Relaxed structures from a DFT study of Si on La's site next to a vacancy of O in La2O3 (P-3m1)

They can include metastable forms and reference structures, such as a clean host or a free molecule. Learned potentials proposed many of the starting structures, and made any amorphous part.

A periodic cell (La47O71Si, charge +3), relaxed in HSE06:
119
Lattice="0 13.5758 0 11.757 -6.7879 0 0 -6.7879 -12.2783" pbc="T T T"
O 5.904 -7.812 -11.476
O 7.904 -4.404 -11.504
O 5.975 -1.201 -11.53
O 9.612 -1.234 -11.509
O 3.881 -4.537 -11.434
O 2.003 -1.188 -11.362
O 7.844 2.301 -11.419
O 1.904 5.631 -11.388
O 11.68 -11.35 -11.287
O 9.819 -7.905 -11.331
O 0.016 2.275 -11.34
O 3.926 2.3 -11.307
La 5.916 -5.549 -10.875
La 3.924 4.607 -10.852
La 7.848 -9.036 -10.777
La 3.979 -2.287 -10.802
La 1.954 1.091 -10.766
La 5.928 1.089 -10.807
La 1.923 -5.671 -10.716
La 9.822 -5.637 -10.727
La 0.015 -2.285 -10.694
La 11.668 -2.247 -10.749
La 9.704 1.071 -10.748
La 7.807 -2.253 -10.468
O 5.874 -3.438 -9.276
O 7.768 0.025 -9.275
O 3.92 -6.908 -9.202
O 7.745 -6.714 -9.24
O 9.83 -3.337 -9.177
O 11.708 -0.12 -9.178
O 4.032 0.023 -9.218
O 5.914 3.483 -9.204
O 9.647 -10.134 -9.113
O 1.979 -3.506 -9.143
O 0.092 0.034 -9.146
O 2.045 3.451 -9.112
La 3.964 2.252 -8.018
La 5.916 5.716 -7.927
La 2.024 5.569 -7.77
La 9.81 -7.944 -7.669
La 3.888 -4.53 -7.69
La 7.823 -4.548 -7.651
La 1.964 -1.106 -7.653
La 5.853 -1.063 -7.653
La 0.052 2.252 -7.675
La 0.037 8.999 -7.664
La 9.886 -1.141 -7.598
La 7.832 2.371 -7.641
O 9.799 -5.664 -7.063
O 7.833 -2.221 -7.091
O 5.858 -5.75 -6.958
O 0.012 -2.294 -7.047
O 3.927 -2.245 -7.037
O 2.149 1.22 -6.976
O 9.748 1.158 -6.991
O 7.751 4.644 -6.963
O 1.987 7.755 -6.999
O 5.8 1.22 -6.948
O 4.08 4.426 -6.902
O 0.128 4.548 -6.92
O 3.875 -4.473 -5.305
O 7.829 -4.466 -5.298
O 0.008 2.211 -5.303
O 0.091 8.975 -5.283
O 9.793 -7.943 -5.213
O 9.859 -1.156 -5.203
O 1.943 -1.078 -5.236
O 5.876 -1.074 -5.239
Si 4.018 4.496 -5.232
O 7.787 2.361 -5.081
O 2.582 5.296 -5.026
O 5.38 5.302 -4.763
O 4.063 2.939 -4.691
La 5.829 -5.588 -4.558
La 9.773 -5.639 -4.611
La 0.025 -2.326 -4.596
La 3.895 -2.246 -4.593
La 7.858 -2.243 -4.614
La 5.86 1.114 -4.6
La 9.844 1.148 -4.595
La 1.993 1.221 -4.578
La 2.067 7.818 -4.565
La 0.091 4.442 -4.514
La 7.833 4.637 -4.535
O 7.74 6.994 -3.265
O 5.873 -3.382 -3.151
O 3.888 0.174 -3.214
O 9.85 -3.407 -3.077
O 7.831 0.05 -3.095
O 10.05 3.248 -3.103
O 0.198 6.646 -3.148
O 11.671 -6.845 -2.984
O 1.947 10.176 -3.048
O 1.597 3.138 -2.921
O 3.947 7.211 -2.939
O 7.554 4.385 -2.054
La 5.729 5.816 -1.713
La 7.828 -4.496 -1.596
La 1.862 -1.132 -1.563
La 5.904 -1.064 -1.611
La 3.716 2.245 -1.616
La 7.99 2.16 -1.623
La 1.933 5.636 -1.573
La 9.77 5.628 -1.638
La 0.054 9.068 -1.558
La 11.681 -4.567 -1.509
La 9.848 -1.181 -1.537
La 3.891 9.103 -1.535
O 5.862 1.286 -1.114
O 3.92 -2.134 -0.968
O 3.923 4.505 -1.028
O 9.688 -5.746 -0.898
O 7.849 -2.219 -0.944
O 9.894 1.07 -0.889
O 11.692 4.53 -0.882
O 5.894 7.969 -0.885
O 11.753 -2.264 -0.806
O 1.909 1.087 -0.828
O 1.955 7.879 -0.839

A periodic cell (La47O71Si, charge +1), relaxed in HSE06:
119
Lattice="0 13.5758 0 11.757 -6.7879 0 0 -6.7879 -12.2783" pbc="T T T"
Si 1.932 -5.634 -11.567
O 9.754 -1.172 -11.451
O 1.978 -1.061 -11.454
O 5.922 -7.95 -11.444
O 9.817 -7.913 -11.371
O 2.037 -7.324 -11.383
O 3.449 -4.881 -11.383
O 7.801 -4.553 -11.37
O 5.834 -1.165 -11.367
O 7.843 2.238 -11.365
O 0 2.329 -11.36
O 3.922 2.312 -11.374
La 7.816 -2.285 -10.756
La 1.963 1.172 -10.751
La 7.855 -9.064 -10.749
La 5.785 -5.713 -10.712
La 9.797 -5.638 -10.734
La 3.818 -2.341 -10.717
La 0.076 -2.214 -10.669
La 9.797 1.05 -10.66
La 5.861 1.12 -10.732
La 3.913 4.637 -10.725
La 0.023 4.664 -10.718
O 10.042 -10.322 -9.379
O 5.681 -3.524 -9.32
O 0.011 -0.061 -9.277
O 7.896 0.017 -9.257
O 1.97 3.65 -9.343
O 7.814 -6.8 -9.199
O 9.801 -3.382 -9.202
O 1.964 -2.98 -9.165
O 3.926 -0.011 -9.205
O 5.876 3.397 -9.194
O 4.25 -6.969 -9.105
O 11.403 -0.179 -9.15
La 9.822 -7.907 -7.699
La 3.928 -4.552 -7.729
La 7.822 -4.557 -7.702
La 11.719 -4.467 -7.716
La 1.972 -1.115 -7.696
La 5.832 -1.134 -7.702
La 9.776 -1.142 -7.686
La 7.84 2.227 -7.677
La 3.967 2.297 -7.713
La 1.991 5.681 -7.748
La 5.911 5.65 -7.683
La 0.009 9.033 -7.746
O 9.803 -5.657 -7.071
O 7.753 -2.303 -7.075
O 1.951 1.236 -7.11
O 7.928 4.465 -7.061
O 1.964 7.932 -7.097
O 11.733 -9.072 -7.023
O 5.885 -5.633 -6.978
O 3.943 -2.291 -7.005
O 5.893 1.12 -7.047
O 9.796 1.161 -6.995
O 0.032 4.531 -7.025
O 3.912 4.517 -7.003
O 9.794 -7.911 -5.275
O 11.737 -4.51 -5.264
O 5.875 -1.129 -5.256
O 3.941 2.26 -5.263
O 1.975 5.693 -5.285
O 3.913 -4.551 -5.232
O 7.843 -4.526 -5.246
O 1.963 -1.101 -5.232
O 9.766 -1.139 -5.219
O 7.84 2.254 -5.22
O 5.929 5.65 -5.191
O 0.015 9.025 -5.239
La 1.959 1.169 -4.686
La 11.749 -9.067 -4.626
La 9.787 -5.668 -4.62
La 5.883 -5.65 -4.577
La 3.925 -2.281 -4.615
La 7.811 -2.274 -4.599
La 5.886 1.118 -4.594
La 9.809 1.128 -4.584
La 3.92 4.544 -4.615
La 7.877 4.508 -4.587
La 0.022 4.565 -4.637
La 1.964 7.917 -4.599
O 11.727 -6.755 -3.089
O 5.866 -3.373 -3.06
O 3.924 0.025 -3.069
O 1.946 3.407 -3.128
O 9.843 3.442 -3.061
O 1.957 10.238 -3.064
O 9.835 -3.437 -3.033
O 7.787 -0.001 -3.02
O 5.841 3.343 -3.034
O 0.018 6.711 -3.038
O 3.898 6.734 -3.026
O 7.949 6.83 -3.007
La 11.715 -4.499 -1.779
La 1.976 -1.136 -1.707
La 3.947 2.255 -1.685
La 5.896 -1.137 -1.561
La 1.957 5.662 -1.555
La 9.802 5.678 -1.553
La 7.878 -4.556 -1.51
La 9.831 -1.146 -1.518
La 7.811 2.237 -1.525
La 5.842 5.631 -1.52
La 0 9.105 -1.517
La 3.927 9.077 -1.527
O 1.919 1.161 -1.017
O 7.868 -2.283 -0.894
O 3.859 -2.22 -0.877
O 9.81 1.139 -0.891
O 5.815 1.155 -0.854
O 3.903 4.427 -0.855
O 7.817 4.511 -0.909
O 5.877 7.907 -0.89
O 1.954 7.958 -0.903
O 0.089 11.384 -0.855
O 9.922 -5.592 -0.783
O 0.011 4.405 -0.804

A periodic cell (La47O71Si, charge +3), relaxed in DD-r2SCAN (22.5% exact exchange):
119
Lattice="0 13.59 0 11.7693 -6.795 0 0 -6.795 -12.2225" pbc="T T T"
O 5.989 -1.197 -11.467
O 9.625 -1.236 -11.46
O 5.917 -7.821 -11.432
O 3.896 -4.541 -11.385
O 7.914 -4.412 -11.447
O 7.861 2.302 -11.369
O 9.832 -7.911 -11.282
O 2.011 -1.179 -11.321
O 0.021 2.288 -11.3
O 1.918 5.646 -11.341
O 11.706 -11.354 -11.238
O 3.939 2.301 -11.245
La 5.921 -5.561 -10.824
La 5.944 1.095 -10.753
La 3.935 4.613 -10.802
La 7.862 -9.043 -10.728
La 1.936 -5.67 -10.67
La 9.843 -5.643 -10.676
La 3.979 -2.285 -10.745
La 11.694 -2.242 -10.708
La 1.957 1.097 -10.721
La 9.73 1.081 -10.694
La 0.024 -2.278 -10.648
La 7.821 -2.26 -10.429
O 3.943 -6.906 -9.167
O 7.768 -6.736 -9.195
O 5.885 -3.449 -9.221
O 11.721 -0.104 -9.151
O 4.029 0.006 -9.179
O 7.79 0.037 -9.212
O 5.927 3.482 -9.168
O 9.678 -10.165 -9.084
O 2.002 -3.479 -9.12
O 9.853 -3.343 -9.136
O 0.087 0.042 -9.128
O 2.041 3.464 -9.091
La 3.969 2.25 -7.997
La 5.927 5.709 -7.872
La 9.823 -7.947 -7.653
La 3.908 -4.534 -7.669
La 0.053 2.266 -7.659
La 2.034 5.581 -7.739
La 7.837 -4.555 -7.626
La 1.98 -1.109 -7.638
La 5.866 -1.069 -7.623
La 9.896 -1.138 -7.578
La 7.843 2.358 -7.612
La 0.034 9.015 -7.648
O 7.847 -2.227 -7.066
O 9.818 -5.668 -7.043
O 0.017 -2.289 -7.036
O 3.941 -2.249 -7.01
O 2.153 1.226 -6.958
O 9.766 1.16 -6.962
O 1.993 7.772 -6.986
O 5.874 -5.762 -6.931
O 5.799 1.222 -6.918
O 4.079 4.413 -6.866
O 0.138 4.565 -6.902
O 7.772 4.638 -6.936
O 3.894 -4.483 -5.285
O 7.84 -4.477 -5.268
O 0.012 2.23 -5.29
O 0.094 8.995 -5.266
O 9.811 -7.947 -5.197
O 9.876 -1.159 -5.184
O 1.954 -1.081 -5.225
O 5.891 -1.075 -5.207
Si 4.028 4.504 -5.203
O 7.794 2.355 -5.049
O 2.599 5.306 -4.999
O 5.391 5.318 -4.767
La 9.799 -5.642 -4.59
La 0.032 -2.318 -4.585
La 3.904 -2.251 -4.569
La 7.877 -2.247 -4.588
La 5.865 1.116 -4.569
La 9.865 1.145 -4.569
La 1.981 1.214 -4.556
O 4.082 2.963 -4.633
La 5.841 -5.607 -4.539
La 0.103 4.456 -4.5
La 7.862 4.635 -4.511
La 2.072 7.841 -4.549
O 3.883 0.155 -3.199
O 7.765 6.981 -3.242
O 5.881 -3.388 -3.127
O 9.864 -3.408 -3.07
O 7.86 0.034 -3.084
O 10.041 3.278 -3.101
O 0.185 6.681 -3.144
O 1.964 10.18 -3.056
O 11.722 -6.816 -3.019
O 1.61 3.165 -2.911
O 3.948 7.204 -2.925
O 7.57 4.392 -2.016
La 5.743 5.822 -1.706
La 7.846 -4.501 -1.599
La 1.882 -1.12 -1.574
La 5.916 -1.071 -1.62
La 8.005 2.162 -1.625
La 3.728 2.261 -1.63
La 1.951 5.646 -1.587
La 9.773 5.634 -1.639
La 0.062 9.081 -1.565
La 11.701 -4.562 -1.509
La 9.863 -1.176 -1.546
La 3.905 9.114 -1.534
O 5.873 1.288 -1.137
O 3.928 -2.139 -0.972
O 3.935 4.515 -1.021
O 9.714 -5.752 -0.905
O 7.863 -2.223 -0.949
O 9.913 1.078 -0.895
O 11.714 4.549 -0.903
O 5.907 7.978 -0.885
O 1.921 1.098 -0.837
O 0.004 4.539 -0.817
O 1.962 7.897 -0.847

A periodic cell (La47O71Si, charge +1), relaxed in DD-r2SCAN (22.5% exact exchange):
119
Lattice="0 13.59 0 11.7693 -6.795 0 0 -6.795 -12.2225" pbc="T T T"
Si 1.939 -5.647 -11.511
O 5.923 -7.957 -11.39
O 9.771 -1.17 -11.392
O 1.977 -1.076 -11.395
O 9.833 -7.927 -11.31
O 2.04 -7.328 -11.322
O 3.447 -4.894 -11.323
O 7.81 -4.561 -11.313
O 5.841 -1.168 -11.31
O 7.855 2.235 -11.306
O 0.001 2.326 -11.302
O 3.928 2.311 -11.316
La 7.861 -9.076 -10.688
La 5.793 -5.72 -10.661
La 9.807 -5.648 -10.678
La 3.828 -2.344 -10.663
La 7.827 -2.289 -10.695
La 5.869 1.119 -10.677
La 1.967 1.166 -10.688
La 3.92 4.636 -10.672
La 0.022 4.659 -10.664
La 0.076 -2.226 -10.619
La 9.812 1.051 -10.611
O 10.026 -10.322 -9.323
O 5.707 -3.517 -9.273
O 1.973 3.624 -9.292
O 7.814 -6.81 -9.166
O 9.817 -3.378 -9.171
O 0.019 -0.061 -9.23
O 3.92 -0.023 -9.174
O 7.905 0.007 -9.214
O 5.877 3.411 -9.164
O 4.235 -6.968 -9.055
O 1.969 -3.011 -9.105
O 11.438 -0.175 -9.092
La 9.832 -7.925 -7.673
La 3.922 -4.562 -7.704
La 7.825 -4.563 -7.676
La 11.738 -4.478 -7.69
La 1.975 -1.122 -7.66
La 5.843 -1.142 -7.676
La 9.789 -1.146 -7.651
La 7.855 2.23 -7.652
La 3.966 2.301 -7.687
La 1.989 5.694 -7.723
La 0.017 9.035 -7.716
La 5.914 5.655 -7.648
O 9.813 -5.666 -7.051
O 1.956 1.23 -7.077
O 1.966 7.937 -7.052
O 11.745 -9.083 -6.994
O 5.889 -5.64 -6.952
O 3.951 -2.295 -6.976
O 7.767 -2.309 -7.044
O 5.898 1.12 -7.03
O 9.806 1.159 -6.967
O 0.033 4.528 -6.996
O 3.913 4.519 -6.977
O 7.931 4.471 -7.032
O 1.975 5.695 -5.253
O 9.803 -7.923 -5.246
O 3.917 -4.557 -5.204
O 7.851 -4.536 -5.221
O 11.751 -4.521 -5.23
O 1.966 -1.11 -5.197
O 5.886 -1.131 -5.228
O 9.781 -1.143 -5.19
O 3.946 2.26 -5.234
O 7.848 2.254 -5.196
O 5.93 5.655 -5.166
O 0.013 9.033 -5.211
La 1.965 1.164 -4.656
La 11.76 -9.08 -4.599
La 9.795 -5.678 -4.602
La 3.934 -2.288 -4.589
La 7.825 -2.281 -4.57
La 5.895 1.118 -4.576
La 9.819 1.128 -4.556
La 3.922 4.547 -4.59
La 7.879 4.511 -4.559
La 0.023 4.565 -4.612
La 1.966 7.925 -4.567
La 5.887 -5.658 -4.55
O 11.744 -6.773 -3.072
O 3.927 0.022 -3.056
O 1.954 3.404 -3.107
O 5.878 -3.382 -3.044
O 9.835 -3.438 -3.024
O 7.805 -0.005 -3.007
O 5.856 3.353 -3.025
O 9.848 3.437 -3.042
O 0.017 6.724 -3.018
O 3.905 6.744 -3.011
O 7.944 6.827 -2.996
O 1.959 10.233 -3.046
La 11.731 -4.51 -1.776
La 1.977 -1.141 -1.704
La 3.95 2.255 -1.682
La 5.901 -1.14 -1.56
La 1.96 5.662 -1.551
La 9.815 5.678 -1.551
La 7.883 -4.56 -1.51
La 9.838 -1.15 -1.518
La 7.824 2.24 -1.524
La 5.854 5.636 -1.521
La 0.003 9.103 -1.515
La 3.929 9.079 -1.525
O 1.923 1.157 -1.007
O 7.874 -2.286 -0.89
O 3.862 -2.225 -0.877
O 9.82 1.135 -0.887
O 5.821 1.156 -0.856
O 3.91 4.428 -0.854
O 7.83 4.515 -0.905
O 5.884 7.914 -0.888
O 1.958 7.956 -0.898
O 0.09 11.39 -0.853
O 9.932 -5.601 -0.787
O 0.01 4.404 -0.806

A periodic cell (La47O71Si, charge +3), relaxed in r2SCAN:
119
Lattice="0 13.632 0 11.8057 -6.816 0 0 -6.816 -12.2535" pbc="T T T"
O 5.935 -7.845 -11.461
O 7.939 -4.427 -11.477
O 6.006 -1.202 -11.5
O 9.654 -1.239 -11.49
O 3.908 -4.556 -11.415
O 7.884 2.31 -11.398
O 1.924 5.663 -11.369
O 11.74 -11.388 -11.264
O 9.863 -7.936 -11.31
O 2.018 -1.184 -11.349
O 0.023 2.296 -11.326
O 3.951 2.309 -11.275
La 5.94 -5.577 -10.851
La 7.886 -9.071 -10.754
La 3.993 -2.293 -10.772
La 5.962 1.096 -10.78
La 3.948 4.628 -10.829
La 1.941 -5.687 -10.696
La 9.873 -5.66 -10.701
La 0.025 -2.284 -10.674
La 11.729 -2.248 -10.733
La 1.964 1.099 -10.746
La 9.759 1.083 -10.718
La 7.844 -2.267 -10.458
O 3.955 -6.928 -9.188
O 7.792 -6.755 -9.219
O 5.902 -3.459 -9.25
O 9.883 -3.352 -9.161
O 11.754 -0.106 -9.177
O 0.089 0.041 -9.151
O 4.044 0.005 -9.202
O 7.811 0.037 -9.24
O 5.946 3.496 -9.188
O 9.702 -10.195 -9.104
O 2.01 -3.491 -9.143
O 2.05 3.476 -9.109
La 3.982 2.26 -8.016
La 5.944 5.728 -7.894
La 2.042 5.597 -7.761
La 9.853 -7.971 -7.675
La 3.919 -4.549 -7.691
La 1.987 -1.113 -7.661
La 0.056 2.272 -7.681
La 0.033 9.042 -7.671
La 7.862 -4.568 -7.649
La 5.884 -1.071 -7.644
La 9.927 -1.143 -7.6
La 7.867 2.368 -7.633
O 9.849 -5.685 -7.062
O 0.018 -2.297 -7.057
O 7.871 -2.232 -7.083
O 3.954 -2.257 -7.027
O 2.161 1.229 -6.975
O 9.795 1.163 -6.982
O 7.795 4.654 -6.952
O 1.998 7.795 -7.005
O 5.892 -5.777 -6.95
O 5.817 1.228 -6.934
O 4.093 4.427 -6.879
O 0.139 4.578 -6.921
O 3.904 -4.499 -5.297
O 7.866 -4.49 -5.284
O 0.014 2.236 -5.304
O 0.094 9.022 -5.282
O 9.843 -7.971 -5.212
O 9.908 -1.163 -5.198
O 1.959 -1.086 -5.24
O 5.909 -1.077 -5.22
Si 4.04 4.517 -5.206
O 7.818 2.363 -5.063
O 2.603 5.323 -5
O 5.411 5.336 -4.764
La 9.828 -5.659 -4.601
La 0.032 -2.327 -4.596
La 3.916 -2.258 -4.579
La 7.901 -2.253 -4.599
La 5.884 1.121 -4.578
La 9.895 1.148 -4.58
La 1.988 1.215 -4.567
O 4.095 2.968 -4.633
La 2.076 7.863 -4.56
La 5.861 -5.622 -4.55
La 0.104 4.47 -4.511
La 7.885 4.651 -4.523
O 7.792 7.006 -3.256
O 3.893 0.152 -3.208
O 0.184 6.704 -3.151
O 5.9 -3.401 -3.139
O 9.895 -3.419 -3.077
O 7.888 0.032 -3.091
O 10.076 3.286 -3.11
O 1.968 10.211 -3.062
O 11.759 -6.838 -3.024
O 1.613 3.174 -2.918
O 3.955 7.227 -2.93
O 7.595 4.407 -2.018
La 5.759 5.839 -1.715
La 7.87 -4.514 -1.604
La 9.893 -1.179 -1.552
La 1.888 -1.123 -1.581
La 5.935 -1.073 -1.626
La 8.03 2.169 -1.63
La 3.74 2.268 -1.638
La 1.957 5.664 -1.594
La 9.805 5.652 -1.644
La 0.062 9.11 -1.571
La 11.737 -4.576 -1.515
La 3.916 9.143 -1.54
O 5.89 1.292 -1.14
O 7.888 -2.23 -0.952
O 3.941 -2.145 -0.976
O 3.945 4.527 -1.026
O 9.743 -5.77 -0.906
O 9.944 1.081 -0.896
O 11.75 4.563 -0.904
O 5.926 8.002 -0.89
O 1.926 1.101 -0.839
O 0.004 4.554 -0.818
O 1.966 7.92 -0.848

A periodic cell (La47O71Si, charge +1), relaxed in r2SCAN:
119
Lattice="0 13.632 0 11.8057 -6.816 0 0 -6.816 -12.2535" pbc="T T T"
Si 1.942 -5.662 -11.526
O 5.94 -7.981 -11.417
O 9.802 -1.174 -11.421
O 1.984 -1.08 -11.423
O 9.862 -7.952 -11.341
O 2.046 -7.357 -11.342
O 3.463 -4.905 -11.343
O 7.835 -4.575 -11.342
O 5.859 -1.172 -11.34
O 7.879 2.242 -11.335
O 0 2.334 -11.331
O 3.94 2.317 -11.345
La 7.886 -9.104 -10.714
La 5.812 -5.737 -10.687
La 9.838 -5.666 -10.704
La 3.84 -2.353 -10.689
La 7.851 -2.296 -10.721
La 5.887 1.121 -10.704
La 1.972 1.17 -10.713
La 3.931 4.649 -10.699
La 0.024 4.674 -10.69
La 0.075 -2.232 -10.645
La 9.842 1.055 -10.636
O 10.058 -10.354 -9.347
O 5.727 -3.528 -9.296
O 0.019 -0.063 -9.256
O 1.979 3.634 -9.316
O 7.838 -6.832 -9.188
O 9.847 -3.388 -9.191
O 3.933 -0.023 -9.195
O 7.931 0.006 -9.239
O 5.897 3.421 -9.185
O 4.249 -6.989 -9.076
O 1.974 -3.019 -9.131
O 11.471 -0.175 -9.117
La 9.863 -7.949 -7.695
La 3.935 -4.577 -7.728
La 7.849 -4.576 -7.698
La 11.774 -4.49 -7.712
La 9.818 -1.15 -7.672
La 1.981 -1.125 -7.681
La 5.86 -1.146 -7.698
La 7.879 2.237 -7.674
La 3.979 2.307 -7.709
La 1.997 5.712 -7.747
La 5.934 5.672 -7.67
La 0.016 9.063 -7.738
O 9.843 -5.684 -7.07
O 7.79 -2.315 -7.06
O 1.961 1.234 -7.095
O 1.972 7.962 -7.074
O 11.782 -9.112 -7.012
O 5.908 -5.657 -6.97
O 3.962 -2.304 -6.995
O 5.917 1.123 -7.048
O 9.836 1.163 -6.984
O 0.035 4.543 -7.015
O 3.925 4.532 -6.995
O 7.957 4.484 -7.048
O 9.834 -7.948 -5.26
O 1.982 5.713 -5.269
O 3.929 -4.572 -5.219
O 7.876 -4.549 -5.235
O 11.787 -4.533 -5.245
O 1.972 -1.113 -5.21
O 5.902 -1.135 -5.24
O 9.811 -1.146 -5.202
O 3.958 2.267 -5.249
O 7.873 2.261 -5.209
O 5.95 5.672 -5.178
O 0.014 9.06 -5.226
La 1.971 1.168 -4.667
La 11.796 -9.109 -4.609
La 5.906 -5.675 -4.56
La 9.825 -5.695 -4.612
La 3.946 -2.297 -4.599
La 7.848 -2.287 -4.58
La 5.913 1.121 -4.585
La 9.85 1.132 -4.566
La 7.905 4.524 -4.568
La 0.024 4.58 -4.623
La 3.934 4.561 -4.6
La 1.972 7.949 -4.577
O 11.779 -6.793 -3.079
O 5.896 -3.393 -3.053
O 3.938 0.024 -3.06
O 1.96 3.416 -3.117
O 9.879 3.448 -3.052
O 1.965 10.263 -3.055
O 9.863 -3.448 -3.03
O 7.828 -0.005 -3.014
O 5.875 3.362 -3.031
O 0.019 6.745 -3.027
O 3.915 6.765 -3.018
O 7.972 6.849 -3.003
La 11.766 -4.523 -1.784
La 1.983 -1.142 -1.708
La 3.961 2.261 -1.686
La 5.919 -1.143 -1.566
La 1.966 5.68 -1.557
La 9.846 5.697 -1.557
La 7.909 -4.575 -1.516
La 9.869 -1.154 -1.524
La 7.847 2.246 -1.53
La 5.872 5.652 -1.527
La 0.004 9.132 -1.521
La 3.941 9.107 -1.531
O 1.925 1.163 -1.005
O 7.898 -2.294 -0.892
O 3.874 -2.232 -0.88
O 9.851 1.139 -0.891
O 5.84 1.159 -0.857
O 3.922 4.442 -0.857
O 7.854 4.529 -0.907
O 5.903 7.937 -0.891
O 1.963 7.981 -0.899
O 0.091 11.426 -0.856
O 9.964 -5.618 -0.788
O 0.011 4.417 -0.808
